Relaxed structures: Fddd Ag2SO4(111) on C2/c YNbO4(010)

2 cells of Ag2SO4(111) on 3 of YNbO4(010), with [10-1] along [100]; the film is strained by +3.5% and −2.2% in the plane and −1.0% along its normal. The learned potential PET-MAD placed the film on the substrate, for up to three pairs of terminations. DFT then relaxed up to 6 Å on each side of the interface, with the rest of the substrate held and the rest of the film rigid, and the same atoms of each slab alone.

The interface (32 Ag, 24 Nb, 160 O, 16 S and 24 Y atoms), relaxed in r2SCAN+rVV10:
256
Lattice="-4.6716 5.2699 0 -10.5473 -5.2699 0 0 0 53.76" pbc="T T F"
O -10.395 -1.086 6.985
O -5.322 -1.086 6.985
O -12.427 1.097 6.984
O -7.354 1.097 6.984
O -2.281 1.097 6.984
O -4.921 4.184 6.985
Y -9.078 -2.634 7.974
Nb -11.414 0.003 8.039
Nb -6.341 0.002 8.039
Nb -1.268 0.003 8.039
Y -8.677 2.636 7.974
Y -3.604 2.636 7.974
O -10.588 -4.006 8.866
O -12.636 -1.265 8.861
O -7.563 -1.265 8.861
O -10.187 1.264 8.866
O -5.114 1.264 8.866
O -7.162 4.005 8.861
O -8.106 -3.956 9.672
O -10.047 -1.314 9.672
O -4.974 -1.314 9.672
O -7.705 1.314 9.672
O -2.632 1.314 9.672
O -4.572 3.956 9.672
Nb -13.951 0.001 10.447
Nb -8.878 0.001 10.447
Nb -3.805 0.001 10.447
Y -11.613 -2.634 10.696
Y -6.54 -2.634 10.696
Y -6.139 2.635 10.696
O -10.486 -4.426 11.572
O -12.743 -0.844 11.57
O -7.67 -0.844 11.57
O -2.597 -0.844 11.57
O -10.085 0.844 11.572
O -5.012 0.844 11.572
O -7.884 -3.478 12.456
O -10.273 -1.791 12.456
O -5.2 -1.791 12.456
O -7.483 1.791 12.456
O -2.41 1.791 12.456
O -4.798 3.478 12.456
Y -11.414 0 13.354
Y -6.341 0 13.354
Y -1.268 0 13.354
Nb -9.078 -2.635 13.595
Nb -8.677 2.635 13.595
Nb -3.604 2.635 13.595
O -10.239 -3.93 14.415
O -12.991 -1.34 14.415
O -7.918 -1.339 14.415
O -2.845 -1.339 14.415
O -9.838 1.34 14.415
O -4.765 1.339 14.415
O -10.454 -1.34 15.11
O -5.381 -1.339 15.11
O -12.374 1.34 15.11
O -7.301 1.34 15.11
O -2.228 1.339 15.11
O -4.98 3.93 15.11
Nb -11.615 -2.635 15.93
Nb -6.542 -2.635 15.93
Nb -6.141 2.635 15.93
Y -13.951 0 16.171
Y -8.878 0 16.171
Y -3.805 0 16.171
O -10.42 -3.478 17.069
O -12.809 -1.791 17.069
O -7.736 -1.791 17.069
O -10.019 1.791 17.069
O -4.946 1.791 17.069
O -7.335 3.478 17.069
O -10.22 -0.844 17.919
O -5.147 -0.844 17.919
O -12.609 0.844 17.919
O -7.536 0.844 17.919
O -2.463 0.844 17.919
O -4.745 4.426 17.919
Y -9.078 -2.635 18.817
Y -8.677 2.635 18.817
Y -3.604 2.635 18.817
Nb -11.414 0 19.058
Nb -6.341 0 19.058
Nb -1.268 0 19.058
O -10.655 -3.975 19.878
O -12.575 -1.295 19.878
O -7.502 -1.296 19.878
O -10.253 1.296 19.878
O -5.181 1.296 19.878
O -7.101 3.974 19.878
O -8.118 -3.975 20.573
O -10.038 -1.295 20.573
O -4.965 -1.296 20.573
O -7.717 1.296 20.573
O -2.644 1.296 20.573
O -4.564 3.975 20.573
Nb -13.951 0 21.393
Nb -8.878 0 21.393
Nb -3.805 0 21.393
Y -11.615 -2.635 21.634
Y -6.542 -2.635 21.634
Y -6.141 2.635 21.634
O -10.473 -4.426 22.532
O -12.756 -0.844 22.532
O -7.683 -0.844 22.532
O -2.61 -0.844 22.532
O -10.072 0.844 22.532
O -4.999 0.844 22.532
O -7.88 -3.475 23.416
O -10.266 -1.778 23.417
O -5.206 -1.784 23.427
O -7.487 1.774 23.424
O -2.407 1.78 23.364
O -4.794 3.489 23.374
Y -11.412 0.004 24.297
Y -6.344 0.001 24.292
Y -1.257 0.005 24.265
Nb -3.587 2.642 24.51
Nb -9.072 -2.623 24.564
Nb -8.687 2.622 24.557
O -10.308 -3.901 25.324
O -12.91 -1.364 25.291
O -2.786 -1.352 25.308
O -9.88 1.336 25.334
O -4.827 1.359 25.28
O -7.826 -1.356 25.357
O -2.356 1.37 26.026
O -4.823 3.926 26.029
O -7.865 -3.907 26.085
O -10.281 -1.381 26.12
O -5.262 -1.392 26.158
O -7.409 1.397 26.163
Nb -11.599 -2.656 26.802
Nb -6.098 2.69 26.814
Nb -6.595 -2.647 26.858
Y -3.777 0.005 27.03
Y -13.973 0.005 27.165
Y -8.851 0.024 27.183
O -12.489 -1.512 27.903
O -10.454 1.393 27.93
O -5.064 1.611 27.887
O -6.911 3.917 27.904
O -10.817 -3.808 27.981
O -7.546 -1.626 28.04
Ag -11.362 -0.159 29.538
O -13.765 0.03 29.611
O -8.53 0.476 29.578
Ag -6.04 2.365 29.886
O -8.352 2.879 29.965
O -3.532 2.919 30.115
Ag -1.616 1.378 30.153
Ag -7.01 -1.423 30.385
O -10.529 -2.081 30.504
O -5.246 0.243 30.482
S -8.854 1.615 30.515
S -14.254 -0.974 30.608
O -10.333 1.721 30.694
O -5.159 4.575 30.813
O -8.513 -2.72 31.714
S -9.935 -2.31 31.843
O -3.179 0.148 31.778
S -4.662 0.256 31.848
O -8.213 1.335 31.83
O -13.51 -0.808 31.89
Ag -11.654 0.727 32.291
Ag -6.668 3.439 32.299
O -10.713 -3.378 32.53
O -5.245 -0.889 32.606
O -4.998 1.53 32.554
O -9.991 -1.053 32.651
Ag -7.552 -0.537 33.212
Ag -2.428 2.218 33.152
Ag -14.728 -0.052 33.838
Ag -9.379 2.454 33.783
O -12.115 0.476 34.542
O -6.834 3.103 34.553
O -6.989 -2.387 34.683
O -1.715 0.248 34.683
Ag -10.578 -1.308 34.982
Ag -5.305 1.327 34.982
O -8.747 0.616 35.053
O -3.473 3.251 35.053
O -9.183 -3.278 35.238
O -3.909 -0.643 35.238
S -7.72 -3.532 35.283
S -2.446 -0.897 35.283
O -12.086 -2.427 36.493
O -6.812 0.208 36.493
S -8.276 0.462 36.452
S -3.002 3.097 36.452
O -11.924 1.589 36.684
O -6.65 4.224 36.684
Ag -10.689 -4.396 36.757
Ag -5.415 -1.761 36.757
O -9.011 -0.678 37.058
O -3.738 1.957 37.058
O -13.828 -0.923 37.203
O -8.554 1.712 37.203
Ag -11.253 -0.33 37.87
Ag -5.98 2.305 37.87
Ag -8.242 -2.405 38.484
Ag -2.969 0.23 38.484
O -10.933 -4.449 39.145
O -5.659 -1.814 39.145
O -10.491 -2.058 39.3
O -5.217 0.577 39.3
Ag -14.08 -0.979 39.598
Ag -8.806 1.656 39.598
O -12.248 0.945 39.67
O -6.975 3.58 39.67
S -11.221 -3.203 39.9
S -5.948 -0.568 39.9
O -7.411 -0.314 39.855
O -2.137 2.321 39.855
O -10.314 0.536 41.109
S -11.778 0.791 41.069
O -5.04 3.171 41.109
S -6.504 3.426 41.069
O -10.754 -3.353 41.301
O -5.48 -0.718 41.301
Ag -8.917 -1.432 41.373
Ag -3.643 1.203 41.373
O -12.513 -0.349 41.675
O -7.239 2.286 41.675
O -7.384 -3.229 41.82
O -2.111 -0.594 41.82
Ag -14.745 0.045 42.632
Ag -9.472 2.68 42.632
Ag -11.889 -2.323 43.114
Ag -6.615 0.312 43.114
O -8.877 0.634 43.66
O -3.603 3.269 43.66
O -9.496 -1.708 43.779
O -4.222 0.927 43.779
Ag -7.942 -3.571 44.084
Ag -2.668 -0.936 44.084
O -6.102 -1.742 44.509
S -9.6 -0.383 44.472
O -0.828 0.893 44.509
S -4.327 2.252 44.472
O -11.039 -0.033 44.571
O -5.765 2.602 44.571
O -13.988 0.393 45.73
O -8.714 3.028 45.73
Ag -12.437 -1.511 45.845
O -8.985 -0.446 45.816
Ag -7.163 1.124 45.845
O -3.711 2.189 45.816
S -10.736 -4.431 45.866
S -5.463 -1.796 45.866
O -10.715 -3.05 46.453
O -5.442 -0.415 46.453
O -6.209 -2.721 46.733
Ag -8.425 -2.588 46.672
O -0.936 -0.086 46.733
Ag -3.151 0.047 46.672

The strained slab of Fddd Ag2SO4(111) alone (32 Ag, 64 O and 16 S atoms), relaxed in r2SCAN+rVV10:
112
Lattice="-4.6716 5.2699 0 -10.5473 -5.2699 0 0 0 30.24" pbc="T T F"
Ag -11.002 -0.16 6.615
O -13.227 -0.029 6.581
Ag -5.73 2.475 6.616
O -7.954 2.609 6.583
O -8.705 0.3 6.891
O -3.433 2.934 6.892
O -10.44 -2.288 7.499
Ag -6.978 -1.243 7.479
S -13.954 -0.953 7.469
O -5.167 0.346 7.499
Ag -1.704 1.392 7.479
S -8.681 1.683 7.469
O -10.103 2.126 7.618
O -4.828 4.762 7.618
O -8.384 -2.729 8.735
O -3.111 -0.092 8.736
S -9.818 -2.361 8.84
O -13.297 -0.991 8.816
S -4.545 0.275 8.841
O -8.025 1.643 8.817
Ag -11.452 0.822 9.211
Ag -6.18 3.459 9.211
O -9.909 -1.035 9.536
O -4.638 1.601 9.536
O -10.55 -3.378 9.649
O -5.275 -0.744 9.649
Ag -7.533 -0.399 10.194
Ag -2.26 2.236 10.193
Ag -14.584 -0.112 10.72
Ag -9.31 2.523 10.72
O -12.015 0.5 11.482
O -6.741 3.135 11.482
O -6.893 -2.368 11.636
O -1.619 0.267 11.636
Ag -10.482 -1.289 11.935
Ag -5.209 1.346 11.935
O -8.651 0.635 12.006
O -3.377 3.27 12.006
S -7.624 -3.513 12.236
O -9.087 -3.259 12.191
S -2.35 -0.878 12.236
O -3.813 -0.624 12.191
O -11.99 -2.408 13.446
O -6.716 0.227 13.446
S -8.18 0.481 13.405
S -2.906 3.116 13.405
O -11.828 1.608 13.637
O -6.554 4.243 13.637
Ag -10.593 -4.377 13.71
Ag -5.319 -1.742 13.71
O -8.915 -0.659 14.011
O -3.641 1.976 14.011
O -13.732 -0.904 14.157
O -8.458 1.731 14.157
Ag -11.157 -0.311 14.823
Ag -5.884 2.324 14.823
Ag -8.146 -2.386 15.438
Ag -2.873 0.249 15.438
O -10.837 -4.43 16.098
O -5.563 -1.795 16.098
O -10.394 -2.039 16.253
O -5.121 0.596 16.253
Ag -13.984 -0.96 16.552
O -12.152 0.964 16.623
Ag -8.71 1.675 16.552
O -6.879 3.599 16.623
O -12.588 -2.93 16.808
O -7.315 -0.295 16.808
S -11.125 -3.184 16.853
S -5.852 -0.549 16.853
S -11.682 0.81 18.022
S -6.408 3.445 18.022
O -10.218 0.555 18.063
O -4.944 3.19 18.063
O -10.658 -3.333 18.254
Ag -8.821 -1.413 18.327
O -5.384 -0.698 18.254
Ag -3.547 1.222 18.327
O -12.417 -0.33 18.628
O -7.143 2.305 18.628
O -7.288 -3.21 18.773
O -2.015 -0.575 18.773
Ag -14.649 0.064 19.585
Ag -9.376 2.699 19.585
Ag -11.792 -2.304 20.067
Ag -6.519 0.331 20.067
O -8.781 0.653 20.613
O -3.507 3.288 20.613
O -9.4 -1.689 20.732
O -4.126 0.946 20.732
Ag -7.846 -3.552 21.037
Ag -2.572 -0.917 21.037
S -9.504 -0.364 21.425
S -4.23 2.271 21.425
O -11.279 -4.358 21.462
O -6.005 -1.723 21.462
O -10.943 -0.014 21.524
O -5.669 2.62 21.524
O -13.891 0.412 22.684
O -8.618 3.046 22.684
S -10.64 -4.412 22.82
S -5.367 -1.777 22.82
Ag -12.341 -1.492 22.798
O -8.889 -0.427 22.77
Ag -7.067 1.143 22.798
O -3.615 2.208 22.77
O -10.619 -3.031 23.406
O -5.345 -0.396 23.406
Ag -8.328 -2.569 23.625
Ag -3.055 0.066 23.625
O -6.113 -2.702 23.686
O -0.84 -0.067 23.686
